Relaxed crystal structures

ScNiBi (F-43m), relaxed in r2SCAN+rVV10:
{"group": "F-43m", "cell": {"a": 6.185}, "sites": [["Sc", "4a", 0, 0, 0], ["Ni", "4c", 0.25, 0.25, 0.25], ["Bi", "4b", 0.5, 0.5, 0.5]]}

LaNiBi (F-43m), relaxed in r2SCAN+rVV10:
{"group": "F-43m", "cell": {"a": 6.671}, "sites": [["La", "4a", 0, 0, 0], ["Ni", "4c", 0.25, 0.25, 0.25], ["Bi", "4b", 0.5, 0.5, 0.5]]}

LaNiSb (P63/mmc), relaxed in r2SCAN+rVV10:
{"group": "P6_3/mmc", "cell": {"a": 4.383, "c": 8.481}, "sites": [["La", "2a", 0, 0, 0], ["Ni", "2c", "1/3", "2/3", 0.25], ["Sb", "2d", "1/3", "2/3", 0.75]]}

BaNiTe2 (P4/nmm), relaxed in r2SCAN+rVV10:
{"group": "P4/nmm", "origin": 2, "cell": {"a": 4.839, "c": 9.878}, "sites": [["Ba", "2c", 0.25, 0.25, 0.2096], ["Ni", "2c", 0.25, 0.25, 0.5952], ["Te", "2c", 0.25, 0.25, 0.8537], ["Te", "2b", 0.75, 0.25, 0.5]]}

BaNiS2 (P4/nmm), relaxed in r2SCAN+rVV10:
{"group": "P4/nmm", "origin": 2, "cell": {"a": 4.452, "c": 8.835}, "sites": [["Ba", "2c", 0.25, 0.25, 0.1966], ["Ni", "2c", 0.25, 0.25, 0.5842], ["S", "2c", 0.25, 0.25, 0.8436], ["S", "2b", 0.75, 0.25, 0.5]]}

MgHfNi2Bi2 (P-4m2), relaxed in r2SCAN+rVV10:
{"group": "P-4m2", "cell": {"a": 4.374, "c": 6.166}, "sites": [["Mg", "1a", 0, 0, 0], ["Hf", "1c", 0.5, 0.5, 0.5], ["Ni", "2g", 0, 0.5, 0.2635], ["Bi", "1b", 0.5, 0.5, 0], ["Bi", "1d", 0, 0, 0.5]]}

ThMgNi2Bi2 (P-4m2), relaxed in r2SCAN+rVV10:
{"group": "P-4m2", "cell": {"a": 4.576, "c": 6.471}, "sites": [["Mg", "1a", 0, 0, 0], ["Th", "1c", 0.5, 0.5, 0.5], ["Ni", "2g", 0, 0.5, 0.2545], ["Bi", "1b", 0.5, 0.5, 0], ["Bi", "1d", 0, 0, 0.5]]}

HfNiSn (F-43m), relaxed in r2SCAN+rVV10:
{"group": "F-43m", "cell": {"a": 6.056}, "sites": [["Hf", "4a", 0, 0, 0], ["Ni", "4c", 0.25, 0.25, 0.25], ["Sn", "4b", 0.5, 0.5, 0.5]]}

NbNiIn (F-43m), relaxed in r2SCAN+rVV10:
{"group": "F-43m", "cell": {"a": 5.939}, "sites": [["Nb", "4a", 0, 0, 0], ["Ni", "4c", 0.25, 0.25, 0.25], ["In", "4b", 0.5, 0.5, 0.5]]}

NbNiTl (F-43m), relaxed in r2SCAN:
{"group": "F-43m", "cell": {"a": 6.002}, "sites": [["Nb", "4a", 0, 0, 0], ["Ni", "4c", 0.25, 0.25, 0.25], ["Tl", "4b", 0.5, 0.5, 0.5]]}

NbNiGa (F-43m), relaxed in r2SCAN+rVV10:
{"group": "F-43m", "cell": {"a": 5.694}, "sites": [["Nb", "4a", 0, 0, 0], ["Ni", "4c", 0.25, 0.25, 0.25], ["Ga", "4b", 0.5, 0.5, 0.5]]}

NbNiAl (F-43m), relaxed in r2SCAN:
{"group": "F-43m", "cell": {"a": 5.746}, "sites": [["Nb", "4a", 0, 0, 0], ["Ni", "4c", 0.25, 0.25, 0.25], ["Al", "4b", 0.5, 0.5, 0.5]]}

NbNiTl (F-43m), relaxed in r2SCAN+rVV10:
{"group": "F-43m", "cell": {"a": 5.98}, "sites": [["Nb", "4a", 0, 0, 0], ["Ni", "4c", 0.25, 0.25, 0.25], ["Tl", "4b", 0.5, 0.5, 0.5]]}
